Relaxed structures: I41/amd Sn(110) on P6/mmm YCo5(11-21)

3 cells of Sn(110) on 1 of YCo5(11-21), with [1-1-3] along [1-213]; the film is strained by +3.3% and −3.7% in the plane and +0.1% along its normal. The learned potential PET-MAD placed the film on the substrate, for up to three pairs of terminations. DFT then relaxed up to 6 Å on each side of the interface, with the rest of the substrate held and the rest of the film rigid, and the same atoms of each slab alone.

The interface (30 Co, 18 Sn and 6 Y atoms), relaxed in r2SCAN+rVV10:
54
Lattice="6.2718 0 0 -0.4797 6.2534 0 0 0 38.4" pbc="T T F"
Co 2.65 3.354 7.397
Co 1.685 1.344 8.437
Y 4.821 1.344 8.437
Co 0.48 3.429 8.437
Co 4.581 4.471 8.437
Co 2.41 5.513 8.437
Co 0.24 5.587 9.477
Co 2.65 0.45 10.516
Co 0.48 1.492 10.516
Y 2.41 3.577 10.516
Co 5.546 3.577 10.516
Co 4.341 5.661 10.516
Co 4.581 1.566 11.556
Co 2.41 1.64 12.595
Co 0.24 2.682 12.595
Co 4.341 3.725 12.595
Y 0 5.809 12.595
Co 3.136 5.809 12.595
Co 2.17 3.799 13.635
Y 4.31 1.813 14.649
Co 1.206 1.773 14.67
Co -0.015 3.862 14.669
Co 4.115 4.913 14.665
Co 1.933 5.972 14.664
Co -0.253 6.048 15.694
Co -0.033 1.93 16.729
Co 3.865 6.147 16.707
Co 2.157 0.909 16.784
Y 1.929 4.017 16.762
Co 5.046 4.04 16.764
Co 4.091 2.007 17.759
Y -0.454 6.232 18.746
Co 3.165 0.01 18.802
Co 5.98 3.074 18.807
Co 3.806 4.14 18.849
Co 1.929 2.116 18.866
Sn 1.543 4.339 20.249
Sn 4.16 1.908 20.519
Sn 4.54 5.019 21.268
Sn 1.261 1.316 21.36
Sn 5.587 2.798 23.121
Sn 2.134 5.397 23.07
Sn 4.137 0.958 24.86
Sn 1.984 3.048 24.931
Sn -0.373 5.223 24.928
Sn -0.043 1.942 26.97
Sn 3.979 4.027 26.97
Sn 1.728 6.111 26.97
Sn 3.095 1.942 29.107
Sn 0.845 4.027 29.107
Sn 4.866 6.111 29.107
Sn 1.077 0.909 31.062
Sn 5.098 2.993 31.062
Sn 2.848 5.078 31.062

The slab of P6/mmm YCo5(11-21) alone (30 Co and 6 Y atoms), relaxed in r2SCAN+rVV10:
36
Lattice="6.2718 0 0 -0.4797 6.2534 0 0 0 25.6" pbc="T T F"
Co 2.65 3.354 7.082
Co 1.685 1.344 8.122
Y 4.821 1.344 8.122
Co 0.48 3.429 8.122
Co 4.581 4.471 8.122
Co 2.41 5.513 8.122
Co 0.24 5.587 9.161
Co 2.65 0.45 10.201
Co 0.48 1.492 10.201
Y 2.41 3.577 10.201
Co 5.546 3.577 10.201
Co 4.341 5.661 10.201
Co 4.581 1.566 11.241
Co 2.41 1.64 12.28
Co 0.24 2.682 12.28
Co 4.341 3.725 12.28
Y 0 5.809 12.28
Co 3.136 5.809 12.28
Co 2.17 3.799 13.32
Co 1.201 1.786 14.387
Y 4.34 1.789 14.387
Co -0.002 3.897 14.352
Co 4.103 4.919 14.387
Co 1.907 5.957 14.352
Co -0.223 6.016 15.411
Y 1.948 4.005 16.415
Co 2.161 0.898 16.501
Co 0.011 1.911 16.489
Co 5.062 4.03 16.501
Co 3.888 6.096 16.489
Co 4.13 1.983 17.535
Co -0.218 3.103 18.436
Co 2.681 6.233 18.436
Co 1.99 2.26 18.451
Co 3.691 4.096 18.451
Y -0.384 6.165 18.516

The strained slab of I41/amd Sn(110) alone (18 Sn atoms), relaxed in r2SCAN+rVV10:
18
Lattice="6.2718 0 0 -0.4797 6.2534 0 0 0 24" pbc="T T F"
Sn 3.288 1.428 6.86
Sn 1.036 3.514 6.856
Sn 5.058 5.598 6.862
Sn 0.929 0.921 8.784
Sn 4.95 3.005 8.784
Sn 2.697 5.086 8.785
Sn 4.336 0.606 11.001
Sn 2.087 2.693 11
Sn -0.165 4.776 11.001
Sn -0.11 1.965 13.024
Sn 3.911 4.05 13.024
Sn 1.661 6.134 13.024
Sn 3.028 1.965 15.162
Sn 0.777 4.05 15.162
Sn 4.799 6.134 15.162
Sn 1.01 0.932 17.116
Sn 5.031 3.016 17.116
Sn 2.78 5.101 17.116

The interface (30 Co, 18 Sn and 6 Y atoms), relaxed in r2SCAN+rVV10:
54
Lattice="6.2718 0 0 -0.4797 6.2534 0 0 0 36" pbc="T T F"
Co 2.89 1.196 6.531
Co 0.72 2.238 6.531
Co 4.821 3.28 6.531
Y 0.48 5.365 6.531
Co 3.616 5.365 6.531
Co 2.65 3.354 7.571
Co 1.685 1.344 8.611
Y 4.821 1.344 8.611
Co 0.48 3.429 8.611
Co 4.581 4.471 8.611
Co 2.41 5.513 8.611
Co 0.24 5.587 9.65
Co 2.65 0.45 10.69
Co 0.48 1.492 10.69
Y 2.41 3.577 10.69
Co 5.546 3.577 10.69
Co 4.341 5.661 10.69
Co 4.581 1.566 11.729
Co 2.394 1.614 12.812
Co 0.226 2.707 12.781
Co 4.354 3.745 12.771
Y -0.023 5.834 12.765
Co 3.134 5.826 12.77
Co 2.163 3.806 13.813
Co 4.114 4.907 14.838
Co 1.935 5.986 14.802
Co 1.201 1.818 14.875
Y 4.373 1.831 14.869
Co -0.001 3.881 14.877
Co -0.18 6.034 15.912
Co 3.911 6.196 16.791
Co 2.237 0.921 16.85
Co -0.051 1.86 17.033
Co 5.009 4.048 16.952
Y 1.952 4.051 17.016
Co 4.074 1.939 18.022
Sn 1.789 1.39 19.255
Sn 5.928 3.469 19.295
Sn 3.996 5.735 19.264
Sn 1.907 4.502 21.121
Sn 4.032 2.327 21.222
Sn 0.134 0.275 21.451
Sn 3.164 0.304 23.373
Sn 0.912 2.474 23.367
Sn 4.897 4.448 23.397
Sn 5.177 1.346 25.406
Sn 2.926 3.431 25.406
Sn 0.676 5.515 25.406
Sn 2.043 1.346 27.543
Sn -0.207 3.43 27.543
Sn 3.814 5.515 27.543
Sn 0.025 0.313 29.498
Sn 4.046 2.397 29.498
Sn 1.796 4.482 29.498

The slab of P6/mmm YCo5(11-21) alone (30 Co and 6 Y atoms), relaxed in r2SCAN+rVV10:
36
Lattice="6.2718 0 0 -0.4797 6.2534 0 0 0 25.6" pbc="T T F"
Co 2.89 1.196 7.082
Co 0.72 2.238 7.082
Co 4.821 3.28 7.082
Y 0.48 5.365 7.082
Co 3.616 5.365 7.082
Co 2.65 3.354 8.122
Co 1.685 1.344 9.161
Y 4.821 1.344 9.161
Co 0.48 3.429 9.161
Co 4.581 4.471 9.161
Co 2.41 5.513 9.161
Co 0.24 5.587 10.201
Co 2.65 0.45 11.241
Co 0.48 1.492 11.241
Y 2.41 3.577 11.241
Co 5.546 3.577 11.241
Co 4.341 5.661 11.241
Co 4.581 1.566 12.28
Co 2.417 1.659 13.322
Co 0.233 2.685 13.35
Co 4.322 3.716 13.322
Y -0.009 5.817 13.324
Co 3.133 5.816 13.35
Co 2.175 3.794 14.361
Co 1.195 1.798 15.423
Y 4.35 1.78 15.438
Co 0.004 3.896 15.414
Co 4.091 4.924 15.423
Co 1.908 5.952 15.413
Co -0.193 5.988 16.501
Co 2.228 0.983 17.443
Co 4.982 3.956 17.443
Co -0.071 1.828 17.478
Y 1.906 4.043 17.545
Co 3.964 6.184 17.478
Co 4.104 2.008 18.442
